Relaxed structures: amorphous Al58Mg21Ti21 oxide

A learned potential made each cell by melting and quenching, and DFT then relaxed it at 0 K.

A cell of the glass, with its volume free (Al24Mg9O61Ti8), relaxed in r2SCAN+rVV10:
102
Lattice="10.6515 0 0 0 10.6515 0 0 0 10.6515" pbc="T T T"
Mg 3.295 7.173 0.244
Ti 10.085 1.613 0.261
Mg 7.341 3.323 0.281
O 4.372 5.512 0.444
O 6.429 1.554 0.58
Mg 10.233 4.692 0.688
Al 7.712 6.632 0.664
O 1.58 4.637 0.767
O 8.106 9.721 0.819
O 1.111 2.013 1.003
O 6.888 5.092 0.98
O 0.198 8.893 1.101
Al 6.747 0.102 1.493
Al 1.812 9.629 1.532
O 5.275 9.802 1.525
O 9.334 1.166 1.76
Al 5.437 5.441 1.95
O 2.956 8.293 1.891
Al 9.322 8.979 2.021
O 5.713 7.215 2.213
O 8.338 7.453 2.198
Al 1.571 4.669 2.537
O 10.457 4.436 2.592
Ti 4.557 8.689 2.696
O 1.944 0.153 2.818
Al 1.234 1.747 2.76
O 2.314 3.111 3.041
O 4.184 4.825 3.015
O 7.178 0.413 3.117
Al 7.067 7.038 3.427
Al 8.802 1.054 3.545
O 9.667 9.844 3.489
O 6.726 5.326 3.582
O 8.193 2.9 3.821
O 1.813 5.846 3.833
O 10.556 1.974 3.893
Al 9.784 3.604 3.938
Al 3.799 3.24 4.044
O 5.471 2.662 4.134
O 4.477 9.876 4.119
Al 3.513 5.841 4.33
Al 6.785 3.782 4.39
Mg 5.864 0.71 4.484
O 4.224 7.395 4.549
Mg 2.732 10.604 4.651
O 6.859 8.039 4.79
O 3.205 1.813 5.113
O 8.655 0.617 5.299
O 9.798 4.783 5.266
O 3.408 4.41 5.388
O 1.311 9.533 5.398
Ti 10.074 9.994 5.351
Mg 1.064 5.346 5.622
Ti 5.093 8.627 5.805
O 6.986 4.202 6.154
O 9.547 8.617 6.204
O 5.773 10.359 6.151
Mg 7.837 7.837 6.469
Al 8.635 4.724 6.582
Ti 2.932 2.779 6.661
Al 1.866 8.524 6.718
O 1.288 3.683 6.768
O 3.577 8.94 6.84
O 1.654 6.775 6.93
O 10.516 0.721 6.995
Mg 8.714 1.546 6.956
O 6.062 7.965 7.266
O 6.859 1.831 7.371
O 9.189 3.356 7.546
O 8.49 6.222 7.475
O 4.421 3.252 7.552
Al 6.157 3.417 7.572
Al 6.191 0.272 7.719
O 2.512 1.207 7.664
Al 0.157 3.614 8.1
O 1.358 9.376 8.215
Ti 0.961 0.588 8.329
O 7.643 10.083 8.321
O 5.558 5.576 8.539
Al 1.701 6.082 8.574
O 0.107 5.294 8.661
Al 9.423 6.46 8.935
Al 5.774 7.318 8.865
Mg 3.542 9.66 8.95
O 4.995 0.386 8.993
O 2.693 4.708 9.024
O 9.839 8.182 9.178
O 0.828 2.473 9.278
O 6.058 3.275 9.414
Ti 4.46 4.544 9.54
O 4.376 8.022 9.566
O 10.03 0.094 9.716
Ti 8.497 9.375 9.666
O 1.649 7.244 9.859
O 7.247 7.675 9.897
Al 0.783 8.791 9.911
Al 5.164 1.781 10.029
O 3.738 2.725 10.424
Al 2.042 3.172 10.519
O 2.107 9.981 10.468
O 9.222 3.164 10.579
O 9.155 6.031 10.586

A cell of the glass, with its volume free (Al24Mg8O62Ti9), relaxed in r2SCAN+rVV10:
103
Lattice="10.5296 0 0 0 10.5296 0 0 0 10.5296" pbc="T T T"
Mg 6.422 10.113 0.023
O 6.338 5.834 0.533
O 8.973 3.442 0.746
Al 3.254 0.439 0.784
O 10.166 8.184 0.76
Al 3.937 8.317 0.927
O 8.411 10.317 0.865
O 5.725 8.445 1.132
O 1.488 0.98 1.316
Mg 6.005 2.311 1.276
O 3.45 4.823 1.34
O 0.392 5.711 1.431
Ti 5.267 5.129 1.733
O 2.748 7.345 1.829
O 4.485 1.266 1.92
Al 2.099 5.708 2.034
Ti 9.648 4.319 2.126
O 3.49 9.644 2.182
Al 9.904 7.359 2.293
O 8.755 6.027 2.633
O 0.511 3.185 2.687
O 6.02 3.711 2.656
Ti 8.321 10.364 2.67
Al 0.727 1.429 2.816
O 7.388 1.598 2.821
Mg 6.645 7.928 2.805
O 8.583 8.562 2.84
O 5.412 6.355 2.993
O 6.384 9.93 3.282
O 9.925 0.448 3.379
O 0.745 7.8 3.383
Ti 2.62 8.484 3.504
Ti 4.888 0.371 3.56
O 8.673 3.887 3.713
O 1.896 5.161 3.673
Ti 7.057 2.906 3.998
O 1.689 1.578 4.258
Al 1.586 3.434 4.262
Al 8.241 5.644 4.346
O 3.444 7.232 4.41
O 7.214 7.183 4.726
O 3.951 9.788 4.719
O 5.25 1.879 4.828
Mg 5.544 6.205 4.902
Mg 0.449 0.195 5.249
O 3.163 3.822 5.168
O 6.864 4.645 5.158
Al 2.84 5.664 5.152
O 9.679 6.365 5.156
Al 0.411 7.703 5.159
O 1.675 9.07 5.27
O 9.764 9.067 5.516
O 0.464 3.707 5.598
O 7.673 2.23 5.862
Ti 8.143 8.358 5.875
O 6.899 9.744 6.029
Al 4.36 2.903 6.083
O 1.395 6.37 6.093
Al 3.154 9.239 6.24
O 4.294 5.804 6.261
Al 10.431 5.172 6.371
Al 7.457 3.783 6.766
Ti 7.091 0.755 6.886
O 0.541 0.991 7.023
O 8.691 5.013 7.008
Mg 1.372 2.781 7.083
O 5.663 3.727 7.293
O 3.294 2.391 7.377
O 8.479 7.676 7.435
O 3.22 7.98 7.468
O 3.37 10.302 7.627
Al 4.95 5.339 7.824
Mg 2.325 6.328 7.897
O 8.381 0.378 8.028
O 5.651 1.278 7.974
O 0.655 4.719 7.999
Al 8.127 6.182 8.246
Al 10.108 0.389 8.283
Al 3.873 1.157 8.522
O 7.806 3.144 8.512
O 6.366 6.208 8.467
O 3.531 5.109 8.726
Al 3.637 9.008 8.885
Al 6.171 2.668 9.021
O 10.33 9.42 9.185
O 1.287 6.853 9.487
O 10.18 1.625 9.608
O 9.155 5.848 9.616
Ti 0.314 5.301 9.743
O 4.402 7.691 9.796
O 7.413 8.463 9.757
O 2.779 1.658 9.892
Al 8.578 2.359 9.935
O 4.537 10.433 9.933
Mg 3.305 3.879 10.137
Al 6.117 7.28 10.103
Al 0.945 8.42 10.139
O 7.032 1.567 10.302
O 5.135 3.263 10.256
Al 8.95 9.018 10.302
O 2.461 9.258 10.336
O 1.269 3.77 10.397
Al 1.144 2.052 10.463

A cell of the glass, with its volume free (Al24Mg9O63Ti9), relaxed in r2SCAN+rVV10:
105
Lattice="10.4362 0 0 0 10.4362 0 0 0 10.4362" pbc="T T T"
Al 2.207 3.535 0.244
O 0.494 3.843 0.227
Al 4.164 5.17 0.153
O 3.197 2.085 0.487
O 9.492 6.654 0.505
Mg 7.116 5.206 0.594
Ti 7.631 2.1 0.897
O 3.226 9.916 0.869
Al 0.238 0.446 0.986
O 10.105 9.255 1.049
O 9.185 1.384 1.062
O 7.146 7.044 1.348
O 2.906 4.728 1.362
Al 0.638 7.857 1.43
O 6.33 0.875 1.619
Mg 10.045 4.945 1.648
Al 6.618 9.598 1.581
O 5.323 5.315 1.74
O 5.189 8.695 1.873
O 6.993 3.353 2.154
O 1.284 1.2 2.272
Mg 3.366 1.324 2.331
O 0.876 6.261 2.311
Al 5.472 7.018 2.256
Al 3.44 8.808 2.293
O 1.698 8.711 2.582
O 3.676 7.027 2.685
O 7.81 9.016 2.686
O 9.832 3.382 2.882
Al 8.081 7.211 2.937
O 8.61 5.491 2.964
Ti 2.387 5.647 3.037
O 4.574 2.685 3.265
Ti 5.479 4.279 3.305
Mg 6.347 1.744 3.378
O 3.717 10.081 3.575
O 1.843 3.914 3.663
Ti 0.675 2.243 3.78
O 6.445 6.734 3.772
O 7.967 0.967 3.913
O 9.461 7.815 3.943
Ti 8.851 9.889 3.995
Mg 1.723 10.121 3.97
Ti 8.78 4.13 4.192
O 10.403 0.397 4.319
O 4.056 4.963 4.354
O 2.221 1.757 4.687
O 6.813 3.804 4.687
Al 3.144 3.318 4.852
O 1.718 6.439 4.865
O 6.087 9.242 4.89
Al 10.422 6.893 5.079
Al 4.208 9.409 5.186
O 9.926 2.87 5.28
Al 6.19 7.535 5.303
O 9.553 5.375 5.528
O 4.424 7.58 5.655
O 2.401 9.323 5.681
O 8.461 9.79 5.856
O 4.442 2.79 5.98
Mg 9.196 1.236 6.083
Ti 3.17 6.21 6.134
Al 6.647 10.348 6.188
O 7.116 1.604 6.335
Al 6.224 3.133 6.329
O 4.8 0.119 6.382
O 2.353 4.244 6.413
O 7.439 7.244 6.502
O 10.316 7.963 6.516
Mg 0.358 4.145 6.609
Ti 1.356 9.053 7.074
O 0.331 0.172 7.193
O 4.488 5.369 7.192
Al 8.536 8.568 7.192
Al 4.317 1.343 7.471
O 7.227 4.098 7.466
Mg 8.255 5.733 7.459
O 2.298 7.087 7.519
Al 3.632 3.821 7.693
O 7.068 9.614 7.778
O 2.687 1.797 8.001
O 10.314 2.754 8.046
O 5.163 2.781 8.113
Al 0.966 1.408 8.245
O 10.034 5.35 8.392
Mg 5.61 6.175 8.568
O 2.459 9.329 8.627
O 9.237 8.122 8.798
O 4.747 0.339 9.015
Al 6.63 3.333 8.98
O 7.363 6.436 9.216
Al 2.775 7.64 9.175
Al 6.484 10.43 9.199
Al 9.806 3.826 9.341
O 3.036 4.311 9.315
Al 10.319 6.819 9.37
O 7.053 1.649 9.548
O 4.184 6.829 9.829
Ti 3.072 0.497 9.914
O 1.082 0.863 9.904
O 5.662 4.536 9.861
O 8.199 3.757 10.116
O 1.379 7.325 10.183
Al 8.042 7.714 10.245
O 7.135 9.291 10.368

A cell of the glass, with its volume free (Al24Mg9O61Ti8), relaxed in r2SCAN+rVV10:
102
Lattice="10.3452 0 0 0 10.3452 0 0 0 10.3452" pbc="T T T"
Al 2.357 2.617 0.101
Al 1.033 9.577 0.145
O 0.443 0.921 0.209
Al 10.269 4.484 0.281
Ti 5.642 7.701 0.458
O 7.355 8.269 0.471
O 8.065 0.693 0.608
O 4.053 3.058 0.552
O 9.217 3.209 0.73
O 0.23 7.887 0.702
O 6.502 2.987 1.053
O 4.978 9.651 1.12
O 0.887 5.268 1.502
O 1.704 2.667 1.744
Mg 8.797 7.899 1.703
O 1.737 9.795 1.816
Al 1.158 6.936 1.88
Al 5.009 3.166 2.092
Al 8.023 3.19 2.128
O 5.568 6.933 2.219
Mg 0.743 1.083 2.306
O 2.8 7.371 2.301
Ti 8.184 0.428 2.412
O 8.259 4.883 2.543
Al 5.117 0.053 2.725
Al 1.472 4.082 2.692
O 9.32 9.488 2.69
O 9.281 1.847 2.879
O 4.592 1.751 3.025
O 5.439 4.631 2.995
Al 6.814 5.848 3.112
Al 2.573 8.984 3.072
O 2.962 4.718 3.216
Ti 4.044 6.136 3.188
O 8.057 7.137 3.338
O 6.745 10.054 3.319
O 0.272 6.966 3.391
O 7.211 2.591 3.668
Al 9.356 5.706 3.71
O 0.266 4.317 3.926
O 3.916 9.776 3.85
O 1.402 1.092 4.178
Mg 8.075 8.89 4.379
O 1.709 8.682 4.626
Mg 3.45 1.322 4.728
O 4.072 7.068 4.705
Al 8.442 1.954 4.849
O 6.985 5.324 4.905
Mg 5.926 3.51 5.011
O 9.052 0.263 5.176
Al 0.638 7.238 5.189
Ti 0.788 10.281 5.386
O 9.482 6.07 5.478
O 4.427 4.682 5.741
O 1.732 5.912 5.74
Mg 3.62 8.948 5.703
O 9.584 2.996 5.8
Ti 0.706 4.163 5.858
O 7.406 7.99 5.944
O 4.614 2.144 6.137
O 7.282 2.34 6.248
Al 3.498 6.129 6.174
O 10.217 8.548 6.191
O 2.547 0.231 6.292
Ti 7.698 6.197 6.284
O 5.295 9.678 6.459
O 2.12 3.008 6.674
Al 3.976 3.554 7.005
Mg 6.004 1.117 7.124
O 0.314 0.637 7.202
O 3.382 7.652 7.151
Al 8.516 3.159 7.262
O 5.939 6.548 7.449
Ti 6.206 8.499 7.375
Al 1.938 1.366 7.51
O 0.158 4.605 7.495
Ti 9.349 9.592 7.463
O 7.87 4.77 7.65
O 3.272 5.127 7.87
O 7.561 9.895 7.88
O 8.589 7.29 8.183
Al 1.593 5.049 8.386
O 5.205 3.812 8.484
O 8.805 2.148 8.593
Al 5.007 5.617 8.765
Al 2.878 7.65 8.827
O 1.318 6.723 8.859
Al 7.852 5.895 9.029
O 10.154 9.154 9.041
O 2.749 1.554 9.062
O 5.45 8.778 9.105
O 5.637 1.167 9.167
Al 10.043 7.348 9.298
O 2.494 9.171 9.565
O 1.339 3.893 9.693
Mg 4.089 10.31 9.705
O 4.049 6.743 9.825
Mg 6.874 10.047 9.802
Al 5.524 2.758 9.868
O 9.315 5.798 10.02
O 6.377 5.927 9.956
Al 9.29 1.703 10.143

A cell of the glass, with its volume free (Al22Mg8O59Ti9), relaxed in r2SCAN+rVV10:
98
Lattice="10.1756 0 0 0 10.1756 0 0 0 10.1756" pbc="T T T"
Ti 3.111 5.386 0.05
Al 7.889 2.312 0.441
Al 1.133 3.074 0.415
Mg 8.028 6.229 0.376
Mg 1.694 10.161 0.442
O 4.599 6.609 0.546
Al 4.247 2.244 0.616
O 6.113 3.205 0.808
O 0.259 8.847 0.859
O 3.648 4.018 1.141
O 1.929 6.289 1.091
O 3.368 9.271 1.064
O 7.631 0.819 1.308
Al 8.627 9.406 1.326
Ti 0.282 6.999 1.505
O 9.367 5.388 1.687
O 8.295 7.691 1.691
O 1.163 3.539 2.096
Al 5.281 6.775 2.143
O 8.159 3.092 2.171
O 6.773 5.763 2.222
O 4.225 1.45 2.26
Al 6.623 4.016 2.322
O 1.573 0.362 2.641
O 5.631 8.473 2.616
Ti 3.233 9.855 2.796
Al 8.074 1.325 2.971
Mg 2.937 4.393 2.982
O 9.026 9.97 2.982
Ti 9.837 3.777 3.141
Al 8.392 6.522 3.114
O 4.176 5.992 3.237
O 0.061 7.135 3.291
O 5.786 3.481 3.694
Al 4.915 1.923 3.831
O 2.834 8.357 3.766
Al 0.284 0.398 3.928
O 9.508 2.007 3.876
O 6.6 1.022 3.981
O 8.722 4.975 4.101
Ti 6.157 9.163 4.202
O 3.458 3.017 4.449
O 4.283 0.319 4.55
O 0.891 3.981 4.612
Al 3.747 6.997 4.614
O 7.53 7.378 4.572
Mg 1.149 7.68 4.897
O 1.546 1.117 5.25
O 5.127 8.064 5.224
O 0.004 9.299 5.195
O 2.349 6.263 5.375
Ti 2.004 2.96 5.53
Mg 5.569 4.112 5.53
O 7.51 9.545 5.48
Al 8.781 5.228 5.848
Al 8.809 8.31 5.8
Al 3.072 0.304 5.864
O 4.67 5.834 5.979
Al 6.255 6.762 5.952
O 9.653 6.731 6.141
Ti 7.181 1.078 6.188
O 7.08 5.196 6.153
O 5.881 2.332 6.272
O 2.411 8.985 6.374
O 8.855 1.538 6.782
Mg 0.414 0.186 6.927
Al 3.079 5.697 6.919
O 2.636 3.968 6.962
O 3.339 1.409 7.2
O 9.487 4.352 7.262
O 6.574 7.568 7.517
O 8.999 8.834 7.53
O 6.538 0.219 7.656
O 0.916 2.136 7.787
O 1.959 6.725 7.948
Mg 5.111 1.468 8.028
Mg 0.217 5.97 7.979
Al 2.453 8.392 7.992
Ti 9.388 2.742 8.079
Al 2.629 2.738 8.353
Al 7.341 9.016 8.429
O 4.09 5.677 8.504
O 4.028 8.463 8.704
O 1.203 9.431 8.715
O 7.477 2.806 8.909
Ti 5.416 6.905 8.938
O 4.469 3.138 8.952
Al 9.864 8.604 9.202
Al 6.067 3.859 9.296
O 1.766 4.214 9.383
O 6.662 5.496 9.359
O 9.639 6.86 9.536
O 8.477 9.545 9.715
O 6.234 8.419 9.84
O 4.951 0.851 9.883
O 2.392 1.859 10.136
O 9.673 2.537 10.074
Al 4.72 9.345 10.098

A cell of the glass, with its volume free (Al24Mg8O60Ti8), relaxed in r2SCAN+rVV10:
100
Lattice="10.4423 0 0 0 10.4423 0 0 0 10.4423" pbc="T T T"
O 2.109 5.039 0.037
O 6.555 0.483 0.182
Al 2.604 9.01 0.171
O 9.052 9.595 0.156
Al 4.67 1.026 0.413
O 9.649 4.617 0.386
O 1.3 10.226 0.441
O 3.12 2.186 0.755
O 4.352 5.196 0.8
O 7.211 2.896 1.16
O 0.399 7.445 1.231
O 10.233 1.484 1.315
Al 1.674 1.301 1.493
Ti 2.771 4.029 1.509
Mg 8.108 4.536 1.496
Al 6.831 7.42 1.506
O 2.954 7.891 1.539
Al 9.767 8.768 1.543
O 6.696 5.737 2.029
O 5.7 8.483 2.213
O 5.104 1.206 2.278
O 8.383 7.838 2.286
Al 5.03 5.321 2.394
Al 6.631 2.038 2.532
O 1.552 2.87 2.471
Al 1.576 7.069 2.518
O 1.645 5.278 2.595
O 2.338 0.304 2.818
Al 9.477 0.986 2.796
Al 4.048 8.188 2.942
O 4.198 3.912 2.975
O 10.115 9.796 2.96
O 7.737 0.783 3.123
O 9.029 4.959 3.224
Ti 0.357 3.931 3.402
Mg 6.643 9.635 3.447
Al 3.864 0.751 3.452
O 4.601 6.579 3.549
Al 9.042 6.753 3.545
O 9.74 2.361 3.875
O 0.227 7.143 3.902
O 2.429 7.921 3.947
O 6.744 3.106 3.962
Mg 1.291 9.592 4.094
O 4.505 9.615 4.053
Ti 7.431 4.879 4.683
O 7.782 6.62 4.742
O 3.787 1.662 4.922
Mg 4.836 3.294 4.86
O 0.81 4.343 5.032
Mg 8.149 2.083 5.075
Al 4.498 6.309 5.289
O 5.741 5.046 5.439
O 6.721 9.669 5.424
Ti 1.36 6.645 5.451
O 1.358 0.288 5.7
O 2.905 5.761 5.705
Al 5.046 9.311 5.735
O 8.352 3.974 6.033
O 8.758 0.749 6.337
Al 2.934 0.884 6.27
O 10.125 6.019 6.331
O 4.87 7.674 6.278
Al 10.148 4.22 6.465
Al 0.03 0.819 6.722
O 1.566 7.979 6.656
O 9.26 8.549 6.712
Al 7.938 9.664 6.684
O 5.511 2.884 6.791
O 3.921 10.011 6.838
O 0.325 2.546 6.877
Al 9.027 6.943 7.369
Mg 6.778 4.488 7.533
O 2.841 1.952 7.652
O 7.382 6.401 7.738
Mg 3.378 8.268 7.674
Al 0.581 8.494 8.099
Ti 4.414 3.001 8.158
Al 1.531 3.098 8.177
O 7.008 9.226 8.196
O 0.259 10.281 8.23
O 2.886 4.28 8.272
O 0.084 4.442 8.282
Al 6.308 7.511 8.589
O 5.205 4.674 8.736
O 9.992 7.241 8.81
O 4.574 7.167 8.889
O 7.718 3.618 9.017
O 2.034 8.213 9.15
O 8.716 1.528 9.505
O 0.714 2.299 9.544
Ti 9.514 3.455 9.473
Ti 3.797 5.543 9.485
O 5.277 2.191 9.576
Al 7.389 9.571 9.943
Ti 10.284 0.63 9.957
Al 7.064 2.149 9.974
Mg 0.427 6.116 10.157
O 6.923 7.839 10.261
O 3.976 9.992 10.39
